Relaxed structures: Ru3Au on amorphous SiO2

The learned potential PET-MAD made the oxide and the electrode by melting and quenching. DFT then relaxed the atoms toward forces of 0.1 eV/Å.

A periodic stack of oxide and electrode (Au21O68Ru63Si34), relaxed in r2SCAN:
186
Lattice="10.5 0 0 0 10.5 0 0 0 25.1232" pbc="T T T"
Si 6.302 5.205 0.289
O 8.666 3.008 0.395
Si 3.529 6.297 0.389
O 5.109 10.09 0.647
O 2.646 4.948 0.678
Si 3.776 0.538 0.785
O 7.661 10.281 0.777
O 5.028 5.977 0.851
Si 10.495 7.487 0.902
O 0.304 5.903 1.024
O 8.872 7.604 0.99
O 2.513 10.087 1.107
O 0.609 3.22 1.24
O 3.027 7.479 1.345
O 7.453 5.322 1.437
Si 1.268 4.703 1.5
Si 9.608 2.719 1.673
O 3.86 1.659 1.969
Si 2.331 8.763 2.001
O 9.451 1.142 2.148
Si 8.079 6.671 2.052
O 0.747 8.376 2.051
Si 7.977 0.392 2.245
O 7.003 1.644 2.549
O 6.846 7.465 2.731
O 9.115 3.703 2.865
O 1.437 4.764 3.114
O 9.227 6.48 3.185
O 5.329 3.527 3.264
Si 4.129 2.371 3.406
O 3.088 9.119 3.395
O 7.684 9.807 3.463
Si 6.441 2.434 3.838
Si 6.941 8.438 4.006
O 2.762 2.784 4.162
O 5.167 1.479 4.388
O 3.165 6.692 4.402
Si 9.123 3.668 4.481
Si 1.564 3.86 4.453
Si 3.742 8.221 4.582
O 5.398 8.493 4.6
O 7.693 2.883 4.795
O 0.136 3.094 4.803
Si 9.375 6.643 4.78
O 8.037 7.684 5.097
O 0.377 7.095 5.226
O 9.043 5.104 5.278
O 1.846 4.921 5.651
Si 2.017 6.701 5.669
O 2.786 8.393 5.941
Au 4.263 1.03 6.926
Au 6.882 0.565 7.075
Au 1.553 0.675 7.051
Ru 7.118 7.498 7.206
Au 9.416 1.107 7.64
Ru 2.51 5.526 7.679
Ru 4.514 6.942 7.811
Ru 9.598 4.642 8.14
Ru 10.325 8.83 8.069
Ru 7.014 5.271 8.221
Ru 5.213 9.242 8.23
Au 2.835 2.92 8.256
Ru 5.997 2.878 8.321
Ru 2.601 8.694 8.256
Ru 0.892 6.819 8.932
Ru 7.912 9.293 8.852
Ru 8.848 6.886 9.021
Ru 8.107 2.951 9.338
Ru 4.808 4.924 9.319
Ru 3.486 0.256 9.405
Ru 0.174 2.712 9.392
Ru 0.792 0.168 9.532
Ru 6.31 7.344 9.586
Ru 6.23 0.537 9.956
Ru 3.32 6.954 10.05
Au 2.035 4.616 10.336
Ru 8.792 0.681 10.463
Ru 9.785 8.826 10.548
Au 4.59 2.581 10.592
Ru 9.801 4.955 10.615
Ru 4.795 9.039 10.703
Ru 2.185 9.133 10.934
Au 7.017 4.892 11.02
Au 1.989 2.124 11.316
Ru 0.892 6.846 11.47
Ru 7.391 9.218 11.455
Ru 7.108 2.293 11.774
Ru 9.768 2.612 11.774
Ru 8.701 6.942 11.871
Ru 4.26 4.88 12.012
Ru 0.236 0.146 12.136
Ru 5.22 0.432 12.283
Au 5.842 7.022 12.263
Ru 0.936 4.473 12.906
Ru 2.714 0.312 12.989
Ru 8.836 4.528 13.179
Ru 4.017 8.673 13.213
Ru 4.116 2.699 13.263
Ru 1.456 8.547 13.327
Ru 8.521 0.982 13.374
Ru 2.56 6.313 13.351
Ru 9.222 8.987 13.391
Ru 6.385 4.121 13.679
Ru 10.325 6.624 13.833
Ru 6.666 9.492 13.911
Ru 10.449 2.436 14.133
Ru 6.18 1.657 14.263
Au 7.523 6.76 14.357
Ru 4.734 5.91 14.511
Ru 0.575 0.118 14.666
Ru 2.408 1.999 14.883
Ru 4.392 10.461 14.917
Ru 8.18 2.83 15.192
Ru 2.555 4.569 15.157
Ru 10.45 4.645 15.29
Ru 2.881 7.755 15.45
Ru 4.8 3.47 15.582
Ru 5.441 8.122 15.614
Ru 0.304 8.338 15.733
Ru 8.357 9.084 15.872
Ru 2.322 10.109 16.208
Au 6.736 5.12 16.546
Ru 9.158 6.648 16.461
Au 6.606 0.711 16.702
Au 9.467 0.902 16.709
Ru 1.309 6.184 16.653
Au 1.062 2.811 17.037
Au 4.051 5.905 17.163
Au 3.909 1.512 17.282
Au 9.098 4.068 17.504
Ru 6.912 7.777 17.489
Au 4.432 9.152 17.859
Au 1.782 8.429 18.238
Au 9.539 8.502 18.314
O 7.175 0.146 19.11
O 9.092 1.872 19.602
O 6.381 7.259 19.694
Si 6.785 8.986 19.661
O 1.458 2.047 19.773
O 4.098 2.688 19.974
O 6.688 2.715 20.007
Si 7.595 1.372 20.087
O 1.104 5.85 20.331
Si 10.448 2.113 20.434
O 5.355 4.969 20.517
Si 5.393 3.365 20.714
Si 2.751 2.297 20.772
O 5.677 9.571 20.86
Si 6.156 6.306 20.994
O 7.936 8.876 20.963
O 10.316 3.596 21.125
Si 1.058 4.597 21.434
O 0 0.885 21.46
O 2.863 7.444 21.511
O 7.494 0.837 21.636
O 2.343 3.631 21.611
Si 1.358 6.908 21.584
O 7.555 5.769 21.65
O 3.076 1.058 21.754
O 0.406 8.164 21.914
Si 6.946 9.804 21.899
O 5.335 7.155 22.124
O 5.267 3.015 22.312
O 1.104 5.674 22.674
Si 3.93 7.731 22.693
Si 10.486 0.671 23.041
O 7.685 3.045 23.084
Si 8.167 5.947 23.142
O 3.757 9.319 23.084
Si 2.979 0.251 23.155
O 8.809 7.397 23.249
Si 10.039 8.395 23.275
O 9.495 9.93 23.374
O 1.411 0.091 23.496
O 6.676 9.498 23.486
Si 6.189 2.793 23.622
O 9.276 4.83 23.627
O 10.143 2.129 23.661
Si 9.012 3.258 23.956
O 3.532 6.83 23.987
O 6.906 5.963 24.136
O 6.187 1.342 24.262
O 3.528 1.139 24.414
O 0.448 8.054 24.58
Si 6.428 10.378 24.842
O 5.837 3.753 24.884

A periodic stack of oxide and electrode (Au21O68Ru63Si34), relaxed in r2SCAN:
186
Lattice="10.5 0 0 0 10.5 0 0 0 27.0415" pbc="T T T"
O 5.272 5.094 0.161
Si 3.508 8.239 0.34
Si 5.142 3.547 0.617
O 9.316 3.737 0.658
O 6.658 3.006 0.771
Si 0.207 4.589 0.778
Si 5.851 6.433 0.868
O 1.522 3.677 1.047
O 7.264 9.63 1.124
O 4.599 7.399 1.187
O 2.846 9.316 1.331
Si 8.119 2.988 1.478
O 8.537 1.442 1.632
O 2.392 1.363 1.8
O 4.127 3.45 1.887
Si 2.574 2.949 2.037
O 0.004 5.598 2.026
Si 8.057 0.016 2.218
O 6.73 5.992 2.155
Si 2.605 10.411 2.476
O 9.356 9.673 2.628
O 7.88 3.706 2.918
Si 7.371 5.169 3.397
O 1.352 9.937 3.359
O 3.84 0.068 3.516
O 7.099 0.287 3.487
Si 10.269 6.095 3.544
O 2.209 3.325 3.562
O 0.152 7.641 3.633
Si 10.462 9.219 3.699
O 8.702 5.909 3.965
O 4.833 7.343 4.069
O 6.161 5.024 4.487
O 0.81 5.343 4.531
O 0.046 1.661 4.73
Si 2.059 4.363 4.784
Si 4.885 5.923 4.922
O 3.484 5.124 4.993
Si 6.799 0.171 5.071
Si 3.92 0.253 5.128
O 9.97 9.628 5.194
O 5.391 0.93 5.398
Si 5.157 8.227 5.439
O 6.546 9.077 5.406
Si 9.698 0.631 5.734
O 2.632 1.049 5.678
O 3.964 9.259 5.792
O 8.089 0.791 5.867
Si 1.237 1.853 5.886
O 1.651 3.413 6.054
O 5.203 6.81 6.306
O 0.224 1.075 6.981
Au 9.442 5.414 7.925
Au 8.047 7.982 7.936
Au 3.219 3.53 8.291
Au 6.07 3.311 8.363
Au 4.534 6.076 8.534
Au 5.138 0.62 8.724
Au 1.624 6.567 8.668
Ru 2.294 0.437 9.191
Ru 8.605 3.307 9.579
Ru 7.281 5.916 9.607
Au 5.821 8.499 9.672
Ru 9.841 1.031 9.813
Ru 0.442 4.482 9.966
Ru 9.617 7.223 9.996
Ru 1.149 8.969 10.079
Ru 8.416 9.533 10.178
Ru 1.748 2.348 10.325
Ru 7.087 1.458 10.581
Ru 4.337 2.526 10.566
Ru 2.997 4.934 10.615
Ru 3.269 7.584 10.573
Ru 6.464 3.948 10.916
Ru 5.287 6.11 11.126
Au 4.027 10.241 11.153
Ru 8.946 5.137 11.401
Ru 10.113 2.818 11.696
Ru 0.847 6.404 11.681
Ru 7.697 7.496 11.721
Ru 0.906 0.425 11.91
Ru 10.056 8.652 12.022
Ru 8.925 0.59 12.149
Ru 6.701 9.926 12.114
Ru 2.068 8.701 12.471
Ru 2.914 1.812 12.556
Ru 1.649 4.109 12.58
Ru 5.435 1.652 12.716
Ru 7.788 2.909 12.719
Ru 4.439 4.109 12.654
Ru 3.12 6.242 12.91
Au 4.945 8.115 12.881
Ru 6.767 5.333 13.085
Ru 9.163 6.693 13.674
Ru 9.769 4.206 13.751
Ru 8.482 9.211 13.889
Ru 7.217 0.841 14.267
Ru 1.038 6.09 14.348
Ru 2.193 10.457 14.284
Ru 1.159 2.366 14.416
Ru 0.367 8.529 14.541
Ru 4.957 10.233 14.524
Ru 9.843 0.696 14.655
Ru 6.149 3.268 14.72
Ru 6.851 7.522 14.656
Ru 2.869 4.404 14.783
Ru 2.982 7.963 14.815
Ru 4.989 5.721 14.936
Ru 3.696 1.948 14.979
Ru 8.618 2.724 15.31
Ru 7.694 5.272 15.481
Ru 0.153 4.353 16.069
Ru 9.876 6.857 16.242
Ru 7.012 9.666 16.177
Ru 4.948 8.134 16.284
Ru 1.09 0.576 16.52
Ru 5.633 1.248 16.476
Ru 9.505 9.502 16.485
Ru 3.498 10.364 16.616
Ru 4.456 3.803 16.671
Ru 2.053 2.947 16.83
Au 2.248 5.908 16.932
Ru 7.638 7.326 17.033
Ru 6.941 3.42 17.153
Au 1.511 8.525 17.245
Ru 5.769 5.772 17.488
Au 9.975 2.364 17.782
Au 8.884 5.007 18.127
Ru 5.476 9.691 18.147
Au 7.676 1.04 18.175
Au 3.859 1.772 18.535
Au 3.727 7.492 18.627
Au 8.382 9.084 18.943
Au 3.599 4.575 19.049
Au 6.337 7.389 19.53
Au 6.445 4.413 19.655
O 0.125 7.476 19.829
O 0.926 2.042 20.439
O 0.488 4.836 20.61
O 1.726 9.834 20.792
Si 10.493 6.316 21.027
Si 0.701 8.554 20.964
Si 0.321 3.344 21.24
Si 1.587 0.872 21.393
O 9.263 3.057 21.467
O 9.816 9.197 21.537
O 9.025 6.205 21.735
O 2.909 1.634 22
O 1.006 7.257 21.977
O 6.716 2.917 22.062
O 8.371 0.659 22.265
Si 8.199 2.245 22.343
O 3.805 6.978 22.276
O 6.623 7.307 22.378
O 0.538 0.695 22.641
O 3.513 4.349 22.65
O 1.104 3.411 22.674
Si 9.681 10.312 22.686
Si 2.648 2.985 22.92
Si 7.933 6.472 22.901
Si 5.166 7.437 23.094
Si 3.505 5.791 23.412
O 7.3 5.123 23.501
Si 6.837 3.604 23.584
O 5.032 8.93 23.667
O 8.174 2.709 23.932
O 8.606 7.251 24.136
O 9.569 9.687 24.149
O 4.885 6.247 24.223
O 2.999 2.562 24.435
O 5.552 3.308 24.473
O 2.277 5.84 24.468
O 4.855 0.743 24.785
Si 9.563 8.279 24.93
Si 4.457 2.265 25.06
O 0.538 7.674 25.066
Si 5.173 9.699 25.075
O 6.685 9.558 25.619
Si 1.452 6.511 25.704
O 4.165 9.062 26.157
O 8.985 8.582 26.409
O 0.512 5.415 26.455
O 4.381 2.582 26.622
O 2.426 7.193 26.797
Si 7.435 8.766 26.813
O 6.825 7.275 26.941

A periodic stack of oxide and electrode (Au21O68Ru63Si34), relaxed in r2SCAN:
186
Lattice="10.5 0 0 0 10.5 0 0 0 27.9636" pbc="T T T"
O 4.719 2.082 0.024
O 7.669 8.957 0.695
Si 9.048 8.109 0.809
O 2.669 0.808 1.024
Si 6.176 9.476 0.97
O 10.047 9.208 1.398
Si 5.272 1.912 1.528
O 6.035 0.488 1.637
O 9.265 6.781 1.741
O 5.648 8.303 1.929
O 5.892 3.35 2.073
O 0.475 0.914 2.16
O 1.423 6.609 2.312
O 3.583 4.957 2.386
Si 2.056 1.248 2.498
O 3.962 2.193 2.582
Si 10.008 10.246 2.612
Si 10.391 6.207 2.776
Si 4.513 3.746 2.928
O 10.353 4.594 2.918
O 8.542 0.342 3.078
Si 2.774 6.193 3.124
O 1.632 2.68 3.234
O 3.827 7.382 3.395
Si 5.348 7.916 3.44
O 2.605 0.128 3.565
Si 0.288 3.355 3.879
O 0.079 9.492 3.924
O 9.409 2.537 4.146
O 6.35 6.838 4.176
O 10.034 6.789 4.237
O 5.552 9.28 4.302
Si 8.439 1.266 4.435
O 4.748 4.018 4.475
O 2.25 5.798 4.582
O 6.887 1.663 4.817
Si 2.875 0.13 5.162
O 4.012 1.318 5.31
O 0.826 3.791 5.362
Si 10.47 9.907 5.482
O 9.175 0.403 5.63
Si 5.569 1.531 5.827
Si 6.68 6.679 5.785
Si 9.873 6.965 5.824
O 1.381 0.169 5.858
Si 1.72 5.032 5.897
O 3.599 9.347 5.9
Si 5.231 9.295 5.901
Si 4.741 4.275 6.08
O 8.278 6.61 6.116
O 10.181 8.506 6.254
O 5.834 5.431 6.367
O 5.962 7.982 6.502
O 5.858 0.121 6.599
O 3.198 4.611 6.564
O 0.566 6.059 6.567
O 5.402 2.904 6.683
Au 10.031 1.22 8.338
Au 1.292 3.347 8.358
Au 6.826 8.622 8.849
Au 0.629 9.096 9.04
Au 3.08 7.406 9.135
Ru 0.469 6.034 9.268
Au 4.544 2.07 9.356
Au 3.285 10.146 9.432
Ru 9.571 3.869 9.783
Ru 7.746 1.742 9.854
Ru 8.964 7.322 9.878
Ru 8.758 9.956 9.998
Ru 5.236 4.468 10.445
Ru 2.104 1.938 10.606
Ru 7.492 5.162 10.636
Ru 5.55 7.36 10.752
Ru 10.131 1.552 10.947
Ru 1.529 4.266 10.926
Ru 5.956 9.981 11.141
Ru 1.275 7.555 11.165
Ru 3.404 6.039 11.392
Ru 5.926 2.275 11.559
Ru 10.001 5.666 11.565
Ru 1.386 10.17 11.585
Ru 8.362 3.01 11.848
Ru 3.612 8.703 11.763
Ru 3.955 0.78 12.015
Ru 7.742 7.215 12.104
Ru 9.656 8.915 12.077
Ru 8.033 0.502 12.188
Au 3.679 3.62 12.533
Ru 5.642 5.721 12.747
Ru 0.124 3.476 13.005
Ru 1.487 5.714 13.078
Ru 5.731 8.386 13.146
Ru 1.833 1.622 13.231
Ru 8.065 4.993 13.23
Ru 1.319 8.515 13.618
Ru 10.245 0.198 13.787
Ru 6.049 0.485 13.803
Ru 3.52 7.131 13.806
Ru 6.096 3.223 13.901
Ru 9.681 6.978 13.922
Ru 8.099 9.277 14.114
Ru 3.641 9.739 14.118
Ru 8.523 2.295 14.356
Ru 3.97 1.762 14.564
Ru 7.152 6.936 14.768
Ru 2.589 4.033 15.044
Ru 5.068 5.453 15.126
Ru 9.764 4.571 15.173
Ru 0.483 2.406 15.3
Ru 1.664 0.112 15.427
Ru 1.177 6.184 15.503
Ru 10.256 8.796 15.617
Ru 7.362 4.519 15.762
Ru 4.939 7.943 15.762
Ru 8.908 0.439 16.042
Ru 6.643 1.838 16.02
Ru 2.445 8.268 16.025
Ru 5.008 10.465 16.226
Ru 4.688 3.432 16.377
Ru 7.145 8.961 16.38
Ru 9.034 6.667 16.478
Ru 2.628 2.119 16.764
Ru 3.264 5.797 16.793
Ru 8.964 2.896 16.909
Ru 1.124 4.158 17.088
Ru 6.486 6.487 17.157
Au 0.335 0.908 17.902
Au 2.788 10.065 18.016
Ru 4.795 1.538 18.117
Au 0.934 7.003 18.08
Au 9.394 8.976 18.114
Au 7.3 0.378 18.383
Au 6.579 3.961 18.382
Au 5.219 8.778 18.462
Ru 3.495 3.776 18.574
Au 9.406 5.041 18.595
Au 4.703 6.14 19.053
Au 0.922 3.128 19.519
Au 8.742 2.433 19.626
Au 3.253 1.66 20.271
Au 6.075 2.023 20.365
O 9.062 9.245 20.551
O 1.42 8.473 21.062
O 7.021 7.708 21.385
Si 0 9.171 21.419
O 0.374 0.232 21.599
O 4.236 8.283 21.612
O 2.651 6.269 21.753
Si 2.662 7.879 21.933
Si 8.173 8.75 21.872
O 5.211 5.832 22.066
Si 5.575 7.431 22.102
O 0.922 2.624 22.481
O 9.64 8.399 22.62
O 3.203 3.963 22.722
Si 3.741 5.477 22.674
Si 0.442 1.141 22.906
O 7.407 9.726 22.945
Si 1.755 3.67 23.401
O 2.37 8.204 23.509
O 0.892 5.018 23.72
O 5.815 7.836 23.66
O 9.595 1.078 23.867
O 1.353 0.414 24.081
O 3.74 6.102 24.184
Si 6.674 9.069 24.262
O 2.028 2.965 24.818
Si 2.918 7.367 24.805
O 9.769 6.7 25.003
Si 0.039 0.444 25.087
O 5.645 10.039 25.058
Si 0.53 5.691 25.173
O 7.794 8.478 25.27
O 10.17 9.468 25.601
O 1.73 6.676 25.665
Si 9.293 8.087 25.73
O 3.734 8.352 25.783
O 0.196 1.613 26.216
Si 1.148 2.956 26.173
O 0.372 4.404 26.205
Si 4.519 9.705 26.198
O 3.449 0.413 26.446
O 2.248 2.742 27.33
O 9.382 7.66 27.278
Si 3.235 1.494 27.644
O 5.311 9.466 27.584
